Relaxed structures from a DFT study of interstitial F at the 1/2⟨111⟩ 71° mixed dislocation in Mo (Im-3m)

They can include metastable forms and reference structures, such as a clean host or a free molecule. Learned potentials proposed many of the starting structures, and made any amorphous part.

The defect in the dipole's cell (FMo609), relaxed in PBEsol with the first 414 atoms held:
610
Lattice="37.2058 0 -0.4518 1.2365 31.0146 0.4354 0 0 8.1315" pbc="T T T"
Mo 36.503 13.11 -0.17
Mo 36.82 4.25 -0.085
Mo 21.181 4.267 -0.144
Mo 25.13 6.333 -0.12
Mo 32.86 6.316 -0.112
Mo 17.371 6.608 -0.111
Mo 28.992 8.49 -0.117
Mo 36.648 8.634 -0.127
Mo 21.357 8.67 -0.1
Mo 32.789 10.741 -0.128
Mo 25.204 10.775 -0.101
Mo 28.992 12.929 -0.115
Mo 21.506 13.174 -0.055
Mo 13.905 9.036 0.001
Mo 17.725 11.089 -0.047
Mo 14.124 13.567 0.037
Mo 17.855 15.637 0.018
Mo 21.602 17.72 0.013
Mo 10.41 11.468 0.111
Mo 10.399 15.875 0.106
Mo 6.924 9.01 0.228
Mo 6.688 13.537 0.182
Mo 2.95 15.581 0.2
Mo 3.434 6.584 0.337
Mo 3.089 11.046 0.273
Mo 3.693 2.279 0.429
Mo 7.634 4.643 0.438
Mo 7.77 0.3 0.521
Mo 15.705 0.194 0.643
Mo 11.747 2.535 0.604
Mo 19.779 2.158 0.719
Mo 15.888 4.507 0.737
Mo 11.963 6.821 0.708
Mo 31.592 4.093 0.797
Mo 23.794 4.17 0.767
Mo 27.705 6.286 0.785
Mo 35.445 6.386 0.794
Mo 19.969 6.503 0.786
Mo 31.546 8.502 0.784
Mo 23.896 8.584 0.795
Mo 16.336 8.886 0.841
Mo 27.727 10.72 0.792
Mo 35.31 10.815 0.764
Mo 20.198 10.967 0.831
Mo 31.505 12.939 0.774
Mo 23.987 13.062 0.827
Mo 16.582 13.432 0.902
Mo 20.321 15.509 0.894
Mo 5.072 28.987 0.946
Mo 9.275 9.206 1.041
Mo 12.848 11.391 0.952
Mo 9.16 13.642 1.036
Mo 12.898 15.846 0.98
Mo 16.654 17.957 0.961
Mo 9.136 18.08 1.014
Mo 20.443 20.052 0.958
Mo 5.331 20.204 1.024
Mo 12.914 20.298 0.997
Mo 16.745 22.435 0.993
Mo 9.094 22.517 1.004
Mo 5.196 24.632 0.994
Mo 12.935 24.733 1.003
Mo 16.847 26.849 1.021
Mo 9.049 26.926 0.991
Mo 12.955 29.146 1.013
Mo 5.542 11.198 1.137
Mo 5.418 15.718 1.07
Mo 6.079 6.699 1.244
Mo 1.978 8.735 1.219
Mo 1.771 13.242 1.159
Mo 2.253 4.361 1.279
Mo 2.436 0.066 1.365
Mo 6.379 2.417 1.367
Mo 10.411 0.344 1.469
Mo 10.405 4.759 1.465
Mo 18.37 0.067 1.57
Mo 22.428 2.039 1.639
Mo 14.434 2.425 1.569
Mo 37.691 15.438 1.589
Mo 26.396 4.1 1.68
Mo 34.199 4.157 1.712
Mo 18.549 4.379 1.656
Mo 30.28 6.28 1.691
Mo 22.553 6.41 1.687
Mo 14.726 6.717 1.691
Mo 26.442 8.519 1.693
Mo 34.1 8.553 1.686
Mo 18.83 8.77 1.719
Mo 30.258 10.707 1.687
Mo 22.694 10.862 1.719
Mo 26.483 12.975 1.71
Mo 34.012 13.005 1.66
Mo 15.277 11.234 1.798
Mo 19.039 13.299 1.776
Mo 22.786 15.382 1.77
Mo 19.135 17.845 1.843
Mo 11.562 9.219 1.891
Mo 11.65 13.653 1.893
Mo 7.902 15.827 1.942
Mo 15.384 15.757 1.855
Mo 11.649 18.09 1.903
Mo 15.437 20.244 1.889
Mo 7.852 20.278 1.916
Mo 19.283 22.349 1.888
Mo 3.993 22.384 1.915
Mo 11.648 22.529 1.905
Mo 7.78 24.703 1.9
Mo 15.511 24.686 1.909
Mo 19.46 26.752 1.932
Mo 11.648 26.949 1.905
Mo 7.714 29.086 1.871
Mo 15.577 29.082 1.937
Mo 7.973 11.368 1.982
Mo 4.231 13.387 2.03
Mo 4.138 17.908 1.959
Mo 0.83 6.478 2.149
Mo 4.482 8.855 2.097
Mo 0.609 10.919 2.105
Mo 1.02 2.149 2.216
Mo 4.919 4.491 2.198
Mo 8.834 6.815 2.218
Mo 5.109 0.192 2.293
Mo 9.07 2.532 2.331
Mo 13.05 0.301 2.416
Mo 17.114 2.289 2.507
Mo 13.177 4.653 2.495
Mo 36.503 13.11 2.54
Mo 36.82 4.25 2.625
Mo 21.181 4.267 2.567
Mo 25.13 6.333 2.59
Mo 32.86 6.316 2.599
Mo 17.371 6.608 2.6
Mo 28.992 8.49 2.594
Mo 36.648 8.634 2.584
Mo 21.357 8.67 2.61
Mo 32.789 10.741 2.583
Mo 25.204 10.775 2.61
Mo 28.992 12.929 2.596
Mo 13.905 9.036 2.712
Mo 17.725 11.089 2.663
Mo 21.506 13.174 2.656
Mo 14.124 13.567 2.748
Mo 17.855 15.637 2.729
Mo 21.602 17.72 2.723
Mo 10.41 11.467 2.822
Mo 10.399 15.875 2.816
Mo 6.629 18.014 2.839
Mo 14.158 18.044 2.789
Mo 17.947 20.157 2.78
Mo 10.383 20.311 2.812
Mo 6.541 22.465 2.813
Mo 14.199 22.5 2.805
Mo 18.088 24.609 2.811
Mo 10.36 24.739 2.807
Mo 6.441 26.862 2.786
Mo 14.244 26.919 2.819
Mo 10.339 29.147 2.796
Mo 6.924 9.01 2.939
Mo 6.688 13.537 2.893
Mo 2.95 15.581 2.911
Mo 18.212 28.98 2.86
Mo 3.434 6.584 3.047
Mo 3.089 11.046 2.983
Mo 3.693 2.279 3.139
Mo 7.634 4.643 3.148
Mo 7.77 0.3 3.232
Mo 11.747 2.535 3.315
Mo 15.705 0.194 3.353
Mo 19.779 2.158 3.43
Mo 15.888 4.507 3.448
Mo 11.963 6.821 3.419
Mo 31.592 4.093 3.508
Mo 23.794 4.17 3.477
Mo 27.705 6.286 3.495
Mo 35.445 6.386 3.505
Mo 19.969 6.503 3.497
Mo 31.546 8.502 3.495
Mo 23.896 8.584 3.505
Mo 27.727 10.72 3.502
Mo 35.31 10.815 3.475
Mo 20.198 10.967 3.542
Mo 31.505 12.939 3.485
Mo 23.987 13.062 3.537
Mo 16.336 8.886 3.552
Mo 16.582 13.432 3.612
Mo 20.321 15.509 3.605
Mo 12.848 11.391 3.662
Mo 9.16 13.642 3.746
Mo 12.898 15.846 3.691
Mo 16.654 17.957 3.672
Mo 9.136 18.08 3.725
Mo 20.443 20.052 3.668
Mo 5.331 20.204 3.735
Mo 12.914 20.298 3.707
Mo 16.745 22.435 3.704
Mo 9.094 22.517 3.714
Mo 5.196 24.632 3.704
Mo 12.935 24.733 3.714
Mo 16.847 26.849 3.732
Mo 9.049 26.926 3.701
Mo 5.072 28.987 3.657
Mo 12.955 29.146 3.724
Mo 9.274 9.205 3.752
Mo 5.542 11.198 3.848
Mo 5.418 15.718 3.78
Mo 1.978 8.735 3.929
Mo 1.771 13.242 3.869
Mo 2.253 4.361 3.99
Mo 6.079 6.699 3.954
Mo 2.436 0.066 4.075
Mo 6.379 2.417 4.078
Mo 10.411 0.344 4.179
Mo 10.405 4.759 4.176
Mo 18.37 0.067 4.28
Mo 22.428 2.039 4.349
Mo 14.434 2.425 4.279
Mo 37.691 15.438 4.299
Mo 26.396 4.1 4.39
Mo 34.199 4.157 4.423
Mo 18.549 4.379 4.367
Mo 30.28 6.28 4.402
Mo 22.553 6.41 4.398
Mo 14.726 6.717 4.402
Mo 26.442 8.519 4.404
Mo 34.1 8.553 4.396
Mo 18.83 8.77 4.429
Mo 30.258 10.707 4.397
Mo 22.694 10.862 4.429
Mo 26.483 12.975 4.42
Mo 34.012 13.005 4.37
Mo 15.277 11.234 4.509
Mo 19.039 13.299 4.487
Mo 22.786 15.382 4.48
Mo 11.562 9.219 4.602
Mo 11.65 13.653 4.603
Mo 15.384 15.757 4.565
Mo 19.135 17.845 4.553
Mo 11.649 18.09 4.613
Mo 15.437 20.244 4.6
Mo 7.852 20.278 4.627
Mo 19.283 22.349 4.599
Mo 3.993 22.384 4.626
Mo 11.648 22.529 4.616
Mo 7.78 24.703 4.61
Mo 15.511 24.686 4.619
Mo 19.46 26.752 4.642
Mo 11.648 26.949 4.616
Mo 7.714 29.086 4.581
Mo 15.577 29.082 4.647
Mo 7.973 11.368 4.693
Mo 4.231 13.387 4.741
Mo 7.902 15.827 4.653
Mo 4.138 17.908 4.669
Mo 4.482 8.855 4.808
Mo 0.609 10.919 4.816
Mo 1.02 2.149 4.926
Mo 4.919 4.491 4.909
Mo 0.83 6.478 4.86
Mo 8.834 6.815 4.928
Mo 5.109 0.192 5.004
Mo 9.07 2.532 5.041
Mo 13.05 0.301 5.126
Mo 17.114 2.289 5.218
Mo 13.177 4.653 5.205
Mo 36.82 4.25 5.336
Mo 21.181 4.267 5.277
Mo 25.13 6.333 5.301
Mo 32.86 6.316 5.309
Mo 17.371 6.608 5.31
Mo 28.992 8.49 5.304
Mo 36.648 8.634 5.294
Mo 21.357 8.67 5.321
Mo 32.788 10.741 5.293
Mo 25.204 10.775 5.32
Mo 28.992 12.929 5.307
Mo 36.503 13.11 5.251
Mo 13.905 9.036 5.422
Mo 17.725 11.089 5.374
Mo 21.506 13.174 5.366
Mo 17.855 15.637 5.439
Mo 21.602 17.721 5.434
Mo 10.41 11.467 5.532
Mo 14.124 13.567 5.459
Mo 10.399 15.875 5.527
Mo 14.158 18.044 5.5
Mo 17.947 20.157 5.49
Mo 10.383 20.311 5.522
Mo 6.541 22.465 5.524
Mo 14.199 22.5 5.516
Mo 18.088 24.609 5.522
Mo 10.36 24.739 5.518
Mo 6.441 26.862 5.497
Mo 14.244 26.919 5.529
Mo 10.339 29.147 5.507
Mo 6.924 9.01 5.649
Mo 6.688 13.537 5.603
Mo 2.95 15.581 5.621
Mo 6.629 18.014 5.55
Mo 18.212 28.98 5.57
Mo 3.089 11.046 5.694
Mo 3.693 2.279 5.85
Mo 3.434 6.584 5.758
Mo 7.77 0.3 5.942
Mo 7.634 4.642 5.859
Mo 11.747 2.535 6.025
Mo 15.705 0.194 6.064
Mo 19.779 2.158 6.14
Mo 11.963 6.821 6.129
Mo 31.592 4.093 6.218
Mo 23.794 4.17 6.188
Mo 15.888 4.507 6.158
Mo 27.705 6.286 6.206
Mo 35.445 6.386 6.215
Mo 19.969 6.503 6.207
Mo 31.546 8.502 6.205
Mo 23.896 8.584 6.216
Mo 27.727 10.72 6.213
Mo 35.31 10.815 6.185
Mo 31.505 12.939 6.195
Mo 23.987 13.062 6.248
Mo 16.336 8.886 6.262
Mo 20.198 10.967 6.252
Mo 16.582 13.432 6.323
Mo 20.321 15.509 6.315
Mo 12.848 11.39 6.373
Mo 12.898 15.846 6.401
Mo 16.654 17.957 6.382
Mo 9.136 18.08 6.435
Mo 20.443 20.052 6.379
Mo 5.331 20.204 6.445
Mo 12.914 20.298 6.418
Mo 16.745 22.435 6.415
Mo 9.094 22.517 6.425
Mo 5.196 24.632 6.415
Mo 12.935 24.733 6.424
Mo 16.847 26.849 6.442
Mo 9.049 26.926 6.412
Mo 5.072 28.987 6.367
Mo 12.955 29.146 6.434
Mo 9.274 9.206 6.463
Mo 9.16 13.642 6.457
Mo 5.418 15.718 6.491
Mo 1.978 8.735 6.64
Mo 5.542 11.198 6.558
Mo 1.771 13.242 6.58
Mo 2.253 4.361 6.7
Mo 6.079 6.699 6.665
Mo 2.436 0.066 6.786
Mo 6.379 2.417 6.789
Mo 10.411 0.344 6.89
Mo 10.405 4.758 6.887
Mo 18.37 0.067 6.991
Mo 14.434 2.425 6.99
Mo 37.691 15.438 7.009
Mo 22.428 2.039 7.06
Mo 26.396 4.1 7.101
Mo 34.199 4.157 7.134
Mo 18.549 4.379 7.078
Mo 30.28 6.28 7.113
Mo 22.553 6.41 7.109
Mo 14.726 6.717 7.113
Mo 26.442 8.519 7.115
Mo 34.1 8.553 7.107
Mo 18.83 8.77 7.14
Mo 30.258 10.707 7.108
Mo 22.694 10.862 7.14
Mo 26.483 12.975 7.131
Mo 34.012 13.005 7.081
Mo 15.277 11.234 7.22
Mo 19.039 13.299 7.198
Mo 22.786 15.382 7.191
Mo 11.562 9.219 7.313
Mo 11.65 13.653 7.314
Mo 15.384 15.757 7.276
Mo 19.135 17.845 7.264
Mo 11.649 18.09 7.324
Mo 15.437 20.244 7.311
Mo 7.852 20.278 7.338
Mo 19.283 22.349 7.31
Mo 3.993 22.384 7.337
Mo 11.648 22.529 7.327
Mo 7.78 24.703 7.321
Mo 15.511 24.686 7.33
Mo 11.648 26.949 7.327
Mo 7.714 29.086 7.292
Mo 7.973 11.368 7.404
Mo 7.902 15.827 7.364
Mo 4.138 17.908 7.38
Mo 19.46 26.752 7.353
Mo 15.577 29.082 7.358
Mo 4.482 8.855 7.519
Mo 0.609 10.919 7.527
Mo 4.231 13.387 7.452
Mo 1.02 2.149 7.637
Mo 4.919 4.491 7.62
Mo 0.83 6.478 7.571
Mo 8.834 6.815 7.639
Mo 5.109 0.192 7.715
Mo 13.05 0.301 7.837
Mo 9.07 2.532 7.752
Mo 17.114 2.289 7.929
Mo 13.177 4.653 7.916
Mo 14.158 18.044 8.211
Mo 17.947 20.157 8.201
Mo 10.383 20.311 8.233
Mo 6.541 22.465 8.235
Mo 14.199 22.5 8.227
Mo 18.088 24.609 8.233
Mo 10.36 24.739 8.229
Mo 6.441 26.862 8.208
Mo 14.244 26.919 8.24
Mo 10.339 29.147 8.218
Mo 6.629 18.014 8.261
Mo 18.212 28.98 8.281
Mo 25.066 1.937 -0.151
Mo 32.739 15.19 -0.153
Mo 32.925 1.934 -0.081
Mo 28.993 4.069 -0.117
Mo 25.257 15.261 -0.067
Mo 25.356 19.777 -0.006
Mo 21.801 22.246 0.072
Mo 25.834 24.3 0.11
Mo 22.078 26.647 0.131
Mo 26.199 28.605 0.212
Mo 22.267 30.957 0.217
Mo 30.228 30.668 0.32
Mo 30.235 26.275 0.373
Mo 34.273 28.611 0.428
Mo 38.208 30.958 0.426
Mo 34.616 24.321 0.555
Mo 35.224 15.299 0.719
Mo 35.108 19.817 0.651
Mo 31.368 21.803 0.743
Mo 27.687 1.872 0.776
Mo 35.568 2.035 0.844
Mo 27.742 15.171 0.809
Mo 31.482 17.373 0.756
Mo 27.789 19.629 0.837
Mo 24.059 17.586 0.887
Mo 24.288 22.131 0.954
Mo 1.471 22.279 1.021
Mo 20.663 24.516 1.005
Mo 24.724 26.526 1.048
Mo 1.198 26.667 0.962
Mo 1.666 17.774 1.083
Mo 28.608 24.193 1.067
Mo 20.856 28.866 1.068
Mo 24.93 30.831 1.144
Mo 28.893 28.473 1.187
Mo 32.871 30.718 1.272
Mo 37.245 24.44 1.446
Mo 33.04 26.391 1.375
Mo 36.959 28.752 1.362
Mo 37.562 19.968 1.513
Mo 33.733 22.012 1.548
Mo 33.954 17.479 1.607
Mo 30.299 1.871 1.703
Mo 30.242 15.144 1.684
Mo 30.235 19.548 1.679
Mo 26.518 17.45 1.753
Mo 22.91 19.926 1.838
Mo 26.725 21.989 1.802
Mo 23.242 24.416 1.903
Mo 3.827 26.77 1.872
Mo 27.425 26.385 1.985
Mo 23.515 28.742 1.988
Mo 27.589 30.718 2.08
Mo 31.576 28.48 2.178
Mo 35.535 30.831 2.209
Mo 31.884 24.19 2.327
Mo 35.754 26.546 2.305
Mo 36.182 22.159 2.395
Mo 36.413 17.629 2.469
Mo 32.677 19.651 2.518
Mo 25.066 1.938 2.561
Mo 32.924 1.932 2.63
Mo 28.993 4.069 2.594
Mo 32.739 15.189 2.556
Mo 25.256 15.26 2.644
Mo 28.991 17.362 2.605
Mo 29.075 21.79 2.615
Mo 25.359 19.785 2.703
Mo 2.421 28.875 2.736
Mo 2.832 20.096 2.845
Mo 21.801 22.246 2.781
Mo 25.875 24.306 2.8
Mo 2.614 24.543 2.799
Mo 22.079 26.649 2.84
Mo 26.193 28.608 2.922
Mo 22.267 30.956 2.928
Mo 30.22 26.227 3.047
Mo 30.232 30.667 3.035
Mo 34.27 28.613 3.14
Mo 38.208 30.958 3.136
Mo 34.661 24.319 3.234
Mo 35.222 15.3 3.43
Mo 35.109 19.811 3.36
Mo 27.686 1.871 3.486
Mo 27.742 15.17 3.518
Mo 31.484 17.373 3.466
Mo 27.788 19.624 3.549
Mo 31.369 21.814 3.461
Mo 35.568 2.034 3.554
Mo 24.059 17.584 3.596
Mo 24.288 22.131 3.66
Mo 1.47 22.28 3.731
Mo 28.511 24.154 3.709
Mo 20.664 24.516 3.715
Mo 1.198 26.666 3.672
Mo 1.666 17.773 3.793
Mo 24.727 26.527 3.753
Mo 20.855 28.865 3.779
Mo 28.878 28.483 3.884
Mo 24.933 30.83 3.855
Mo 32.874 30.722 3.981
Mo 33.056 26.393 4.073
Mo 36.962 28.753 4.075
Mo 37.562 19.967 4.224
Mo 33.75 22.002 4.249
Mo 37.241 24.437 4.161
Mo 33.957 17.476 4.316
Mo 30.302 1.871 4.414
Mo 30.241 15.143 4.393
Mo 30.233 19.537 4.382
Mo 26.517 17.45 4.462
Mo 22.912 19.926 4.547
Mo 26.715 21.977 4.514
Mo 23.243 24.415 4.606
Mo 3.827 26.77 4.583
Mo 27.422 26.382 4.692
Mo 23.515 28.741 4.7
Mo 27.592 30.716 4.796
Mo 31.56 28.472 4.89
Mo 35.535 30.832 4.919
Mo 32.17 24.154 4.971
Mo 35.753 26.54 5.015
Mo 36.185 22.158 5.107
Mo 36.414 17.627 5.181
Mo 32.671 19.65 5.229
Mo 25.064 1.94 5.27
Mo 32.925 1.934 5.341
Mo 28.993 4.069 5.304
Mo 32.739 15.19 5.268
Mo 28.991 17.36 5.316
Mo 29.057 21.758 5.335
Mo 25.256 15.261 5.354
Mo 25.358 19.783 5.414
Mo 2.422 28.875 5.447
Mo 21.799 22.246 5.492
Mo 25.828 24.299 5.506
Mo 2.619 24.542 5.509
Mo 2.831 20.096 5.556
Mo 22.078 26.647 5.551
Mo 26.198 28.602 5.634
Mo 22.267 30.957 5.638
Mo 30.167 26.327 5.698
Mo 30.229 30.67 5.743
Mo 38.208 30.958 5.847
Mo 34.272 28.611 5.851
Mo 34.633 24.319 5.966
Mo 35.223 15.298 6.141
Mo 35.109 19.816 6.068
Mo 31.402 21.747 6.147
Mo 27.687 1.873 6.196
Mo 27.742 15.171 6.229
Mo 31.482 17.37 6.176
F 30.469 24.245 6.245
Mo 35.568 2.034 6.265
Mo 24.058 17.582 6.306
Mo 27.79 19.624 6.259
Mo 24.281 22.128 6.372
Mo 1.471 22.28 6.441
Mo 20.662 24.516 6.426
Mo 1.198 26.665 6.382
Mo 1.667 17.773 6.503
Mo 28.303 24.114 6.477
Mo 24.721 26.526 6.468
Mo 20.855 28.866 6.489
Mo 28.895 28.472 6.602
Mo 24.932 30.832 6.565
Mo 32.869 30.714 6.691
Mo 33.036 26.395 6.799
Mo 36.96 28.75 6.784
Mo 37.56 19.968 6.936
Mo 37.238 24.438 6.874
Mo 33.955 17.478 7.027
Mo 33.749 21.99 6.969
Mo 30.3 1.869 7.125
Mo 30.241 15.142 7.105
Mo 30.23 19.536 7.103
Mo 26.516 17.448 7.174
Mo 26.705 21.97 7.227
Mo 22.909 19.926 7.259
Mo 23.238 24.414 7.321
Mo 3.826 26.771 7.294
Mo 27.416 26.369 7.417
Mo 23.515 28.742 7.41
Mo 27.588 30.72 7.507
Mo 31.579 28.476 7.602
Mo 35.535 30.832 7.63
Mo 35.749 26.541 7.728
Mo 36.18 22.163 7.819
Mo 32.017 24.129 7.846
Mo 36.413 17.629 7.891
Mo 32.678 19.642 7.941
Mo 28.99 17.362 8.028
Mo 29.067 21.792 8.033
Mo 2.614 24.543 8.218
Mo 2.421 28.875 8.156
Mo 2.832 20.096 8.266
